Relaxed structures from a DFT study of CH2NH adsorbed on Si-terminated NiSi2(111)

They can include metastable forms and reference structures, such as a clean host or a free molecule. Learned potentials proposed many of the starting structures, and made any amorphous part.

A slab (CH3NNi36Si72), relaxed in rev-vdW-DF2 with the first 54 atoms held:
113
Lattice="11.5344 0 0 -5.7672 9.9891 0 0 0 27.5" pbc="T T F"
Si 0 2.22 6
Si 3.845 2.22 6
Si 7.69 2.22 6
Si -1.922 5.55 6
Si 1.922 5.55 6
Si 5.767 5.55 6
Si -3.845 8.879 6
Si 0 8.879 6
Si 3.845 8.879 6
Ni 1.922 1.11 6.785
Ni 5.767 1.11 6.785
Ni 9.612 1.11 6.785
Ni 0 4.44 6.785
Ni 3.845 4.44 6.785
Ni 7.69 4.44 6.785
Ni -1.922 7.769 6.785
Ni 1.922 7.769 6.785
Ni 5.767 7.769 6.785
Si 0 0 7.57
Si 3.845 0 7.57
Si 7.69 0 7.57
Si -1.922 3.33 7.57
Si 1.922 3.33 7.57
Si 5.767 3.33 7.57
Si -3.845 6.659 7.57
Si 0 6.659 7.57
Si 3.845 6.659 7.57
Si 1.922 1.11 9.139
Si 5.767 1.11 9.139
Si 9.612 1.11 9.139
Si 0 4.44 9.139
Si 3.845 4.44 9.139
Si 7.69 4.44 9.139
Si -1.922 7.769 9.139
Si 1.922 7.769 9.139
Si 5.767 7.769 9.139
Ni 0 0 9.924
Ni 3.845 0 9.924
Ni 7.69 0 9.924
Ni -1.922 3.33 9.924
Ni 1.922 3.33 9.924
Ni 5.767 3.33 9.924
Ni -3.845 6.659 9.924
Ni 0 6.659 9.924
Ni 3.845 6.659 9.924
Si 0 2.22 10.709
Si 3.845 2.22 10.709
Si 7.69 2.22 10.709
Si -1.922 5.55 10.709
Si 1.922 5.55 10.709
Si 5.767 5.55 10.709
Si -3.845 8.879 10.709
Si 0 8.879 10.709
Si 3.845 8.879 10.709
Si -1.887 3.305 12.266
Si 1.96 3.311 12.274
Si 5.801 3.333 12.266
Si -3.821 6.642 12.285
Si 0.026 6.641 12.271
Si 3.875 6.643 12.271
Si -5.732 9.957 12.278
Si -1.89 9.97 12.28
Si 1.949 9.969 12.273
Ni 3.902 2.215 13.047
Ni 7.717 2.21 13.046
Ni 1.953 5.531 13.046
Ni 0.042 2.189 13.064
Ni -1.889 5.509 13.054
Ni 5.784 5.543 13.099
Ni -3.809 8.859 13.086
Ni 0.032 8.858 13.064
Ni 3.874 8.857 13.055
Si 1.99 1.094 13.815
Si 5.811 1.091 13.846
Si 9.636 1.09 13.817
Si -1.883 7.726 13.843
Si 0.037 4.413 13.853
Si 3.866 4.419 13.893
Si 7.714 4.424 13.858
Si 1.958 7.744 13.853
Si 5.797 7.766 13.897
Si 0.064 2.16 15.417
Si 3.941 2.207 15.421
Si 7.735 2.209 15.422
Si -1.881 5.477 15.437
Si 1.956 5.561 15.418
Si 0.037 8.849 15.441
Si 3.863 8.84 15.446
Si 5.774 5.537 15.49
Si -3.781 8.829 15.494
Ni 2.067 1.071 16.057
Ni 5.845 1.092 16.148
Ni 9.646 1.083 16.097
Ni -1.861 7.67 16.14
Ni 0.057 4.369 16.169
Ni 3.831 4.4 16.226
Ni 7.705 4.418 16.166
Ni 1.947 7.748 16.168
Ni 5.791 7.777 16.22
Si 0.054 0.059 16.917
Si -1.899 3.29 16.889
Si 1.912 3.278 16.949
Si 5.795 3.298 16.92
Si -3.812 6.634 16.909
Si 0.055 6.592 16.886
Si 3.865 6.64 16.928
Si -1.796 9.88 16.915
Si 1.988 9.974 16.878
N 1.831 1.854 18.068
C 0.661 1.048 18.517
H 2.672 1.675 18.627
H -0.155 1.692 18.884
H 0.977 0.377 19.329

A slab (CH3NNi36Si72), relaxed in rev-vdW-DF2 with the first 54 atoms held:
113
Lattice="11.5344 0 0 -5.7672 9.9891 0 0 0 27.5" pbc="T T F"
Si 0 2.22 6
Si 3.845 2.22 6
Si 7.69 2.22 6
Si -1.922 5.55 6
Si 1.922 5.55 6
Si 5.767 5.55 6
Si -3.845 8.879 6
Si 0 8.879 6
Si 3.845 8.879 6
Ni 1.922 1.11 6.785
Ni 5.767 1.11 6.785
Ni 9.612 1.11 6.785
Ni 0 4.44 6.785
Ni 3.845 4.44 6.785
Ni 7.69 4.44 6.785
Ni -1.922 7.769 6.785
Ni 1.922 7.769 6.785
Ni 5.767 7.769 6.785
Si 0 0 7.57
Si 3.845 0 7.57
Si 7.69 0 7.57
Si -1.922 3.33 7.57
Si 1.922 3.33 7.57
Si 5.767 3.33 7.57
Si -3.845 6.659 7.57
Si 0 6.659 7.57
Si 3.845 6.659 7.57
Si 1.922 1.11 9.139
Si 5.767 1.11 9.139
Si 9.612 1.11 9.139
Si 0 4.44 9.139
Si 3.845 4.44 9.139
Si 7.69 4.44 9.139
Si -1.922 7.769 9.139
Si 1.922 7.769 9.139
Si 5.767 7.769 9.139
Ni 0 0 9.924
Ni 3.845 0 9.924
Ni 7.69 0 9.924
Ni -1.922 3.33 9.924
Ni 1.922 3.33 9.924
Ni 5.767 3.33 9.924
Ni -3.845 6.659 9.924
Ni 0 6.659 9.924
Ni 3.845 6.659 9.924
Si 0 2.22 10.709
Si 3.845 2.22 10.709
Si 7.69 2.22 10.709
Si -1.922 5.55 10.709
Si 1.922 5.55 10.709
Si 5.767 5.55 10.709
Si -3.845 8.879 10.709
Si 0 8.879 10.709
Si 3.845 8.879 10.709
Si 1.949 3.313 12.28
Si 5.795 3.314 12.278
Si 9.624 3.293 12.273
Si -3.819 6.629 12.275
Si 0.035 6.634 12.276
Si 3.875 6.641 12.281
Si -5.738 9.97 12.268
Si -1.883 9.98 12.275
Si 1.961 9.986 12.268
Ni -1.898 5.495 13.041
Ni -3.818 8.86 13.046
Ni 0.061 8.877 13.031
Ni 0.021 2.191 13.055
Ni 3.879 2.204 13.056
Ni 7.697 2.202 13.111
Ni 1.956 5.532 13.068
Ni 5.802 5.531 13.072
Ni 3.882 8.869 13.059
Si -1.872 7.742 13.713
Si 1.958 1.095 13.834
Si 0.033 4.406 13.85
Si 5.801 7.751 13.846
Si 5.774 1.08 13.925
Si 9.633 1.094 13.869
Si 3.883 4.414 13.871
Si 7.717 4.425 13.907
Si 1.967 7.756 13.853
Si 0.042 2.173 15.437
Si -1.868 5.474 15.441
Si -3.756 8.825 15.419
Si 0.096 8.853 15.429
Si 3.916 8.861 15.441
Si 3.886 2.198 15.463
Si 7.681 2.205 15.506
Si 1.974 5.516 15.455
Si 5.815 5.523 15.481
Ni -1.773 7.681 15.922
Ni 1.975 1.073 16.118
Ni 5.847 7.751 16.142
Ni 9.626 1.094 16.177
Ni 0.062 4.374 16.158
Ni 3.893 4.415 16.173
Ni 7.725 4.449 16.24
Ni 2.019 7.745 16.161
Ni 5.742 1.044 16.263
Si -1.879 3.32 16.896
Si 1.977 3.27 16.896
Si 5.796 3.297 16.948
Si 0.06 6.63 16.856
Si 3.927 6.643 16.889
Si 1.941 9.95 16.901
Si -5.719 9.961 16.875
Si -3.696 6.761 16.961
Si -2.015 9.723 17.029
N -2.714 9.002 18.486
C -3.11 7.598 18.663
H -2.272 6.968 19.016
H -3.127 9.627 19.179
H -3.92 7.544 19.409

A slab (CH3NNi36Si72), relaxed in rev-vdW-DF2 with the first 54 atoms held:
113
Lattice="11.5344 0 0 -5.7672 9.9891 0 0 0 27.5" pbc="T T F"
Si 0 2.22 6
Si 3.845 2.22 6
Si 7.69 2.22 6
Si -1.922 5.55 6
Si 1.922 5.55 6
Si 5.767 5.55 6
Si -3.845 8.879 6
Si 0 8.879 6
Si 3.845 8.879 6
Ni 1.922 1.11 6.785
Ni 5.767 1.11 6.785
Ni 9.612 1.11 6.785
Ni 0 4.44 6.785
Ni 3.845 4.44 6.785
Ni 7.69 4.44 6.785
Ni -1.922 7.769 6.785
Ni 1.922 7.769 6.785
Ni 5.767 7.769 6.785
Si 0 0 7.57
Si 3.845 0 7.57
Si 7.69 0 7.57
Si -1.922 3.33 7.57
Si 1.922 3.33 7.57
Si 5.767 3.33 7.57
Si -3.845 6.659 7.57
Si 0 6.659 7.57
Si 3.845 6.659 7.57
Si 1.922 1.11 9.139
Si 5.767 1.11 9.139
Si 9.612 1.11 9.139
Si 0 4.44 9.139
Si 3.845 4.44 9.139
Si 7.69 4.44 9.139
Si -1.922 7.769 9.139
Si 1.922 7.769 9.139
Si 5.767 7.769 9.139
Ni 0 0 9.924
Ni 3.845 0 9.924
Ni 7.69 0 9.924
Ni -1.922 3.33 9.924
Ni 1.922 3.33 9.924
Ni 5.767 3.33 9.924
Ni -3.845 6.659 9.924
Ni 0 6.659 9.924
Ni 3.845 6.659 9.924
Si 0 2.22 10.709
Si 3.845 2.22 10.709
Si 7.69 2.22 10.709
Si -1.922 5.55 10.709
Si 1.922 5.55 10.709
Si 5.767 5.55 10.709
Si -3.845 8.879 10.709
Si 0 8.879 10.709
Si 3.845 8.879 10.709
Si -1.889 3.31 12.275
Si 1.957 3.31 12.271
Si 5.799 3.309 12.274
Si -3.813 6.641 12.272
Si 0.034 6.641 12.271
Si 3.878 6.64 12.269
Si -5.734 9.968 12.272
Si -1.89 9.97 12.275
Si 1.955 9.969 12.273
Ni 0.04 2.196 13.059
Ni 3.879 2.201 13.067
Ni 7.724 2.197 13.066
Ni -1.886 5.534 13.059
Ni 1.96 5.53 13.062
Ni 5.8 5.529 13.063
Ni -3.812 8.857 13.066
Ni 0.037 8.857 13.065
Ni 3.88 8.855 13.064
Si 9.651 1.086 13.838
Si 0.038 4.416 13.836
Si 7.727 4.418 13.836
Si 1.965 1.084 13.851
Si 5.801 1.085 13.853
Si 3.881 4.418 13.853
Si 1.96 7.746 13.852
Si 5.804 7.745 13.852
Si -1.885 7.752 13.852
Si 0.082 2.17 15.44
Si 3.903 2.193 15.449
Si -1.869 5.55 15.44
Si 1.971 5.513 15.438
Si 5.823 5.513 15.441
Si -3.796 8.843 15.449
Si 0.061 8.846 15.45
Si 3.896 8.85 15.442
Si 7.724 2.175 15.453
Ni 9.668 1.081 16.133
Ni 0.047 4.401 16.135
Ni 7.748 4.406 16.131
Ni 1.987 1.072 16.163
Ni 5.817 1.074 16.164
Ni 3.897 4.408 16.163
Ni -1.867 7.747 16.165
Ni 1.977 7.733 16.161
Ni 5.818 7.735 16.161
Si -1.86 3.302 16.824
Si 1.965 3.302 16.896
Si 5.828 3.305 16.908
Si -3.791 6.618 16.899
Si 0.051 6.614 16.897
Si 3.897 6.626 16.862
Si -5.721 9.96 16.898
Si -1.866 9.958 16.875
Si 1.986 9.959 16.908
N 9.553 3.241 18.669
H 8.715 2.761 19.021
H -0.26 4.233 19.209
C -1.158 3.717 19.558
H -1.365 3.603 20.622
